Relaxed structures: Im-3m W(110) on Ia-3 Sc2O3(110)

9 cells of W(110) on 1 of Sc2O3(110), with [1-11] along [1-1-1]; the film is strained by +3.9% and +3.9% in the plane and −2.7% along its normal. The learned potential PET-MAD placed the film on the substrate, for up to three pairs of terminations. DFT then relaxed up to 6 Å on each side of the interface, with the rest of the substrate held and the rest of the film rigid, and the same atoms of each slab alone.

The interface (O72Sc48W54), relaxed in r2SCAN+rVV10:
174
Lattice="8.5228 0 0 -2.8409 8.0354 0 0 0 46.08" pbc="T T F"
O 5.066 3.939 6.896
O 7.678 1.97 6.977
O 3.161 1.71 7.129
Sc 1.154 2.233 7.15
O 2.603 6.439 7.111
Sc 7.046 3.997 7.319
Sc 1.405 8.003 7.332
O 0.702 4.106 7.458
Sc 4.493 5.791 7.484
O -1.932 6.009 7.479
Sc 4.391 2.844 8.489
O 0.416 7.025 8.724
O 5.226 0.878 8.783
O 0.933 1.186 8.805
Sc 1.641 5.304 8.799
Sc 7.297 1.265 8.882
O 3.645 4.728 9.028
O 4.749 7.262 9.042
O 6.461 3.25 9.086
Sc -1.66 7.117 9.132
O 0.826 4.019 10.289
Sc 4.036 0.143 10.425
O 3.503 2.229 10.363
O 6.346 5.679 10.572
Sc 4.25 6.023 10.647
Sc 1.421 2.01 10.663
O 2.167 6.352 10.687
O 7.85 1.783 10.888
Sc -1.213 3.865 10.886
O -0.802 8.019 10.958
Sc 1.623 4.879 12.11
O 4.864 0.724 12.2
O 4.864 7.308 12.194
O 3.78 4.787 12.268
Sc 4.059 2.727 12.358
O 6.095 3.15 12.448
Sc -1.623 6.744 12.358
O 1.902 2.818 12.516
O -0.413 5.013 12.522
Sc 6.9 1.148 12.606
O 1.902 5.987 13.849
Sc 4.059 6.17 13.849
O -0.671 7.935 13.776
O -0.413 2.155 14.024
Sc 4.261 0 14.098
Sc -1.421 4.018 14.098
O 6.095 5.88 14.171
Sc 1.623 1.865 14.346
O 3.78 2.048 14.346
O 6.353 0.101 14.42
Sc -1.218 6.888 15.589
O 6.095 3.023 15.674
O -0.413 4.885 15.748
O 3.78 5.217 15.679
Sc 7.305 1.291 15.838
Sc 1.623 5.309 15.838
O 1.902 3.248 15.928
O 0.818 0.727 16.001
O 0.818 7.311 15.996
Sc 4.059 3.157 16.086
Sc 6.9 4.161 17.329
O -2.17 6.255 17.329
O 3.659 8.032 17.255
O 3.512 1.679 17.503
Sc 1.421 2.009 17.577
Sc 4.261 6.027 17.577
O -0.671 2.338 17.651
O 2.17 5.798 17.826
Sc 1.623 7.892 17.826
O 4.864 4.021 17.899
Sc 7.305 0.861 19.069
O 0.939 0.77 19.227
O 2.023 3.291 19.153
O -0.818 4.742 19.158
Sc 4.059 2.727 19.317
Sc -1.623 6.744 19.317
O 0.413 7.168 19.407
O 5.269 0.995 19.481
O 4.743 6.836 19.475
Sc 1.218 5.165 19.565
O 5.01 3.917 20.735
O 7.584 1.969 20.808
Sc 1.218 2.152 20.808
O 2.428 6.173 20.983
Sc 4.261 0 21.057
O 3.254 1.862 21.13
Sc -1.421 4.018 21.057
Sc 4.464 5.883 21.305
O -1.902 6.066 21.305
O 0.671 4.119 21.379
Sc 4.478 2.873 22.522
O 0.937 1.185 22.608
O 0.405 7.021 22.614
O 5.279 0.859 22.698
Sc 7.307 1.297 22.751
Sc 1.639 5.301 22.795
O 4.744 7.265 22.896
O 6.502 3.317 22.955
O 3.675 4.743 22.976
Sc -1.641 7.178 23.016
O 3.46 2.186 24.16
O 0.784 4.04 24.249
Sc 4.025 0.096 24.255
Sc 1.399 2.009 24.538
O 6.346 5.705 24.475
Sc 4.254 6.047 24.598
O 2.189 6.355 24.561
O 7.859 1.818 24.681
O 2.009 0.022 24.813
Sc -1.235 3.899 24.837
Sc 1.658 4.853 25.993
O 4.733 0.601 26.13
Sc 4.039 2.701 26.056
Sc 6.718 1.092 26.171
O 6.021 3.042 26.232
O 3.732 4.829 26.217
Sc -1.629 6.835 26.182
O 4.875 7.365 26.156
O 1.993 2.769 26.4
O -0.434 5.129 26.608
W 4.586 0.063 28.266
W 3.789 5.228 28.308
W 4.838 7.842 28.414
W 2.696 2.663 28.523
W 5.719 2.679 28.503
W -0.023 2.539 28.603
W -1.82 5.212 28.566
W 0.879 5.427 28.565
W 1.9 0.014 28.663
W 3.816 1.304 30.605
W 6.598 1.253 30.595
W -0.962 3.959 30.644
W 1.894 4.011 30.631
W 4.707 3.966 30.59
W 5.64 6.619 30.598
W 0.012 6.664 30.649
W 2.838 6.653 30.553
W 0.908 1.306 30.655
W -0.015 2.627 32.8
W 2.838 2.629 32.781
W 5.67 2.633 32.785
W 0.942 5.314 32.789
W 3.773 5.315 32.773
W 6.609 5.303 32.788
W -0.955 7.988 32.8
W 1.892 7.98 32.767
W 4.718 7.982 32.778
W 0.936 1.293 34.956
W 3.777 1.293 34.956
W 6.618 1.293 34.956
W -0.958 3.972 34.956
W 1.883 3.972 34.956
W 4.724 3.972 34.956
W -0.011 6.65 34.956
W 2.83 6.65 34.956
W 5.671 6.65 34.956
W -0.009 2.631 37.134
W 2.832 2.631 37.134
W 5.673 2.631 37.134
W 0.938 5.31 37.134
W 3.779 5.31 37.134
W 6.62 5.31 37.134
W -0.956 7.988 37.134
W 1.885 7.988 37.134
W 4.726 7.988 37.134
W 0.936 1.289 39.21
W 3.777 1.289 39.21
W 6.618 1.289 39.21
W -0.958 3.967 39.21
W 1.883 3.967 39.21
W 4.724 3.967 39.21
W -0.011 6.646 39.21
W 2.83 6.646 39.21
W 5.671 6.646 39.21

The strained slab of Im-3m W(110) alone (W54), relaxed in r2SCAN+rVV10:
54
Lattice="8.5228 0 0 -2.8409 8.0354 0 0 0 24" pbc="T T F"
W 0.061 2.659 6.66
W 2.902 2.659 6.66
W 5.743 2.659 6.66
W -1.833 5.338 6.66
W 1.008 5.338 6.66
W 3.849 5.338 6.66
W -0.886 8.016 6.66
W 1.955 8.016 6.66
W 4.796 8.016 6.66
W 1.009 1.324 8.737
W 3.85 1.324 8.737
W 6.691 1.324 8.737
W -0.885 4.003 8.737
W 1.956 4.003 8.737
W 4.797 4.003 8.737
W 0.062 6.681 8.737
W 2.903 6.681 8.737
W 5.744 6.681 8.737
W 0.061 2.664 10.917
W 2.902 2.664 10.917
W 5.743 2.664 10.917
W -1.833 5.342 10.917
W 1.008 5.342 10.917
W 3.849 5.342 10.917
W -0.886 8.021 10.917
W 1.955 8.021 10.917
W 4.796 8.021 10.917
W 1.007 1.324 13.086
W 3.848 1.324 13.086
W 6.689 1.324 13.086
W -0.887 4.003 13.086
W 1.954 4.003 13.086
W 4.795 4.003 13.086
W 0.06 6.681 13.086
W 2.901 6.681 13.086
W 5.742 6.681 13.086
W 0.062 2.662 15.264
W 2.903 2.662 15.264
W 5.744 2.662 15.264
W -1.832 5.341 15.264
W 1.009 5.341 15.264
W 3.85 5.341 15.264
W -0.885 8.019 15.264
W 1.956 8.019 15.264
W 4.797 8.019 15.264
W 1.007 1.32 17.34
W 3.848 1.32 17.34
W 6.689 1.32 17.34
W -0.887 3.998 17.34
W 1.954 3.998 17.34
W 4.795 3.998 17.34
W 0.06 6.677 17.34
W 2.901 6.677 17.34
W 5.742 6.677 17.34

The interface (O72Sc48W54), relaxed in r2SCAN+rVV10:
174
Lattice="8.5228 0 0 -2.8409 8.0354 0 0 0 46.08" pbc="T T F"
O 0.885 1.275 6.948
O 0.315 6.831 6.943
O 5.252 0.991 7.033
Sc 4.626 2.942 7.064
O 3.568 4.7 7.106
Sc 7.327 1.28 7.249
Sc 1.642 5.369 7.226
O 6.525 3.292 7.261
O 4.826 7.355 7.305
Sc -1.615 7.319 7.393
Sc 4.08 0.155 8.447
O 0.819 4.048 8.428
O 3.53 2.274 8.587
O 6.374 5.714 8.737
Sc 4.32 6.022 8.687
Sc 1.431 2.044 8.752
O 2.201 6.366 8.854
Sc -1.215 3.912 9.048
O 2.016 0.049 9.107
O -0.637 1.825 9.117
O 4.854 0.717 10.349
Sc 1.647 4.875 10.319
O 3.778 4.79 10.436
O 4.861 7.302 10.366
Sc -1.639 6.75 10.537
Sc 4.061 2.735 10.562
O 6.09 3.157 10.619
O 1.902 2.85 10.695
O -0.4 5.02 10.694
Sc 6.887 1.134 10.786
O -0.671 7.935 11.931
O 1.902 5.987 12.005
Sc 4.059 6.17 12.005
O -0.413 2.155 12.18
Sc 4.261 0 12.253
Sc -1.421 4.018 12.253
O 6.095 5.88 12.327
Sc 1.623 1.865 12.501
O 3.78 2.048 12.502
O 6.353 0.101 12.575
Sc -1.218 6.888 13.745
O 6.095 3.023 13.829
O 3.78 5.217 13.835
O -0.413 4.885 13.903
Sc 7.305 1.291 13.993
Sc 1.623 5.309 13.993
O 1.902 3.248 14.083
O 0.818 0.727 14.157
Sc 4.059 3.157 14.241
O 0.818 7.311 14.151
O 3.659 8.032 15.411
Sc 6.9 4.161 15.484
O -2.17 6.255 15.484
O 3.512 1.679 15.659
Sc 1.421 2.009 15.733
Sc 4.261 6.027 15.733
O -0.671 2.338 15.806
O 2.17 5.798 15.981
Sc 1.623 7.892 15.981
O 4.864 4.021 16.055
Sc 7.305 0.861 17.224
O 2.023 3.291 17.309
O -0.818 4.742 17.314
O 0.939 0.77 17.382
Sc 4.059 2.727 17.472
Sc -1.623 6.744 17.472
O 5.269 0.995 17.636
O 4.743 6.836 17.631
O 0.413 7.168 17.562
Sc 1.218 5.165 17.721
O 5.01 3.917 18.89
O 7.584 1.969 18.964
Sc 1.218 2.152 18.964
O 2.428 6.173 19.138
Sc 4.261 0 19.212
Sc -1.421 4.018 19.212
O 3.254 1.862 19.286
O 0.671 4.119 19.534
Sc 4.464 5.883 19.46
O -1.902 6.066 19.46
Sc 4.464 2.87 20.703
O 0.939 1.2 20.793
O 0.413 7.04 20.788
O 5.269 0.867 20.862
Sc 7.305 1.291 20.952
Sc 1.623 5.309 20.952
O 4.743 7.266 21.042
O 6.5 3.294 21.11
O 3.659 4.745 21.115
Sc -1.623 7.174 21.2
O 0.782 4.034 22.341
Sc 4.056 0.153 22.416
O 3.494 2.224 22.388
Sc 1.406 2.031 22.636
O 6.345 5.714 22.622
Sc 4.26 6.041 22.703
O 2.162 6.362 22.767
O 7.852 1.758 22.938
Sc -1.224 3.875 22.912
O 2.012 0.001 23.069
O 4.892 0.746 24.184
Sc 1.624 4.878 24.191
O 3.764 4.801 24.287
Sc 4.084 2.775 24.369
O 1.899 2.853 24.448
O 4.914 7.274 24.376
O 6.122 3.135 24.483
Sc -1.62 6.756 24.473
O -0.439 5.053 24.578
Sc 6.897 1.12 24.741
O 1.878 5.867 25.989
Sc 3.956 6.136 25.96
O -0.704 7.846 25.982
Sc 1.345 7.94 25.958
Sc 1.629 1.764 26.113
O -0.41 2.111 26.108
Sc -1.328 3.952 26.058
O 3.707 2.095 26.237
O 6.187 0.043 26.439
O 5.924 5.508 26.614
W 1.68 5.311 28.192
W 3.688 2.538 28.26
W 0.693 2.691 28.487
W 4.597 5.145 28.479
W -1.183 5.352 28.495
W -0.231 7.929 28.461
W 2.72 7.931 28.487
W 6.428 2.529 28.622
W 5.502 7.996 28.634
W 2.633 3.929 30.52
W 0.767 6.6 30.538
W 4.506 1.233 30.587
W 7.386 1.226 30.628
W 1.728 1.276 30.577
W 5.473 3.898 30.584
W -0.172 3.955 30.573
W -2.094 6.609 30.595
W 3.571 6.553 30.576
W 0.754 2.579 32.748
W 3.58 2.593 32.734
W 1.696 5.252 32.731
W 4.525 5.26 32.748
W 2.631 7.936 32.748
W 6.424 2.584 32.766
W -1.141 5.255 32.756
W -0.197 7.927 32.751
W 5.485 7.934 32.767
W 1.693 1.238 34.922
W 4.534 1.238 34.922
W 7.375 1.238 34.922
W -0.201 3.917 34.922
W 2.64 3.917 34.922
W 5.481 3.917 34.922
W -2.095 6.595 34.922
W 0.746 6.595 34.922
W 3.587 6.595 34.922
W 0.748 2.576 37.1
W 3.589 2.576 37.1
W 6.43 2.576 37.1
W -1.146 5.255 37.1
W 1.695 5.255 37.1
W 4.536 5.255 37.1
W -0.199 7.933 37.1
W 2.642 7.933 37.1
W 5.483 7.933 37.1
W 1.693 1.234 39.175
W 4.534 1.234 39.175
W 7.375 1.234 39.175
W -0.201 3.913 39.175
W 2.64 3.913 39.175
W 5.481 3.913 39.175
W -2.095 6.591 39.175
W 0.746 6.591 39.175
W 3.587 6.591 39.175
